Relaxed surfaces of BiPdS (P213)

Miller indices refer to the conventional cell with roughly a = 6.4 Å. A slab's termination, or an adsorbate's site, needn't be the most stable one. Unless it was free, the lattice is the bulk crystal's, which may come from another functional.

A (100) slab with O added as an adsorbate (8 Bi, 1 O, 8 Pd and 8 S atoms), relaxed in RPBE with the first 16 atoms held:
25
Lattice="6.4468 0 0 0 6.4468 0 0 0 25.7689" pbc="T T F"
Bi 2.616 5.811 6.002
S 5.716 0.925 6.141
Pd 1.541 1.793 6.8
Pd 5.068 5.159 7.07
S 0.979 4.243 7.396
Bi 4.119 2.51 7.502
Bi 0.706 0.823 9.247
S 3.972 5.626 9.326
Pd 1.628 4.741 9.908
Pd 4.581 1.518 10.132
S 2.226 2.363 10.805
Bi 5.528 4.05 10.817
S 5.449 0.86 12.464
Bi 2.305 5.62 12.452
Pd 1.357 1.705 13.136
Pd 4.852 4.93 13.361
Bi 3.913 2.378 14.046
S 0.748 4.062 13.964
Bi 0.92 0.792 15.731
S 4.227 5.584 15.786
Pd 1.909 4.648 16.179
Pd 4.734 1.341 16.537
S 2.48 2.382 17.055
Bi 5.982 4.706 17.649
O 5.567 2.712 17.763

A (100) slab with O added as an adsorbate (8 Bi, 1 O, 8 Pd and 8 S atoms), relaxed in RPBE with the first 16 atoms held:
25
Lattice="6.4468 0 0 0 6.4468 0 0 0 25.7689" pbc="T T F"
Bi 2.616 5.811 6.002
S 5.716 0.925 6.141
Pd 1.541 1.793 6.8
Pd 5.068 5.159 7.07
S 0.979 4.243 7.396
Bi 4.119 2.51 7.502
Bi 0.706 0.823 9.247
S 3.972 5.626 9.326
Pd 1.628 4.741 9.908
Pd 4.581 1.518 10.132
S 2.226 2.363 10.805
Bi 5.528 4.05 10.817
S 5.449 0.86 12.464
Bi 2.305 5.62 12.452
Pd 1.357 1.705 13.136
Pd 4.852 4.93 13.361
S 0.751 4.045 13.949
Bi 3.947 2.41 14.001
Bi 0.856 0.675 15.715
S 4.16 5.4 15.893
Pd 1.816 4.492 16.205
Pd 4.737 1.421 16.461
S 2.51 2.337 17.16
Bi 5.796 3.857 17.311
O 2.202 2.149 18.643

A (100) slab with O added as an adsorbate (8 Bi, 1 O, 8 Pd and 8 S atoms), relaxed in RPBE with the first 16 atoms held:
25
Lattice="6.4468 0 0 0 6.4468 0 0 0 25.7689" pbc="T T F"
Bi 2.616 5.811 6.002
S 5.716 0.925 6.141
Pd 1.541 1.793 6.8
Pd 5.068 5.159 7.07
S 0.979 4.243 7.396
Bi 4.119 2.51 7.502
Bi 0.706 0.823 9.247
S 3.972 5.626 9.326
Pd 1.628 4.741 9.908
Pd 4.581 1.518 10.132
S 2.226 2.363 10.805
Bi 5.528 4.05 10.817
S 5.449 0.86 12.464
Bi 2.305 5.62 12.452
Pd 1.357 1.705 13.136
Pd 4.852 4.93 13.361
Bi 3.916 2.422 13.997
S 0.753 4.039 13.955
Bi 0.678 0.548 15.647
S 4.175 5.471 15.933
Pd 1.845 4.454 16.166
Pd 4.677 1.499 16.468
Bi 5.821 3.904 17.286
S 2.738 2.608 17.399
O 1.585 1.471 17.528

A (100) slab (8 Bi, 8 Pd and 8 S atoms), relaxed in RPBE with the first 16 atoms held:
24
Lattice="6.4468 0 0 0 6.4468 0 0 0 25.7689" pbc="T T F"
Bi 2.616 5.811 6.002
S 5.716 0.925 6.141
Pd 1.541 1.793 6.8
Pd 5.068 5.159 7.07
S 0.979 4.243 7.396
Bi 4.119 2.51 7.502
Bi 0.706 0.823 9.247
S 3.972 5.626 9.326
Pd 1.628 4.741 9.908
Pd 4.581 1.518 10.132
S 2.226 2.363 10.805
Bi 5.528 4.05 10.817
S 5.449 0.86 12.464
Bi 2.305 5.62 12.452
Pd 1.357 1.705 13.136
Pd 4.852 4.93 13.361
S 0.752 4.042 13.943
Bi 3.93 2.4 14.022
Bi 0.893 0.712 15.766
S 4.203 5.424 15.879
Pd 1.846 4.506 16.196
Pd 4.762 1.422 16.47
S 2.49 2.294 17.132
Bi 5.841 3.849 17.266
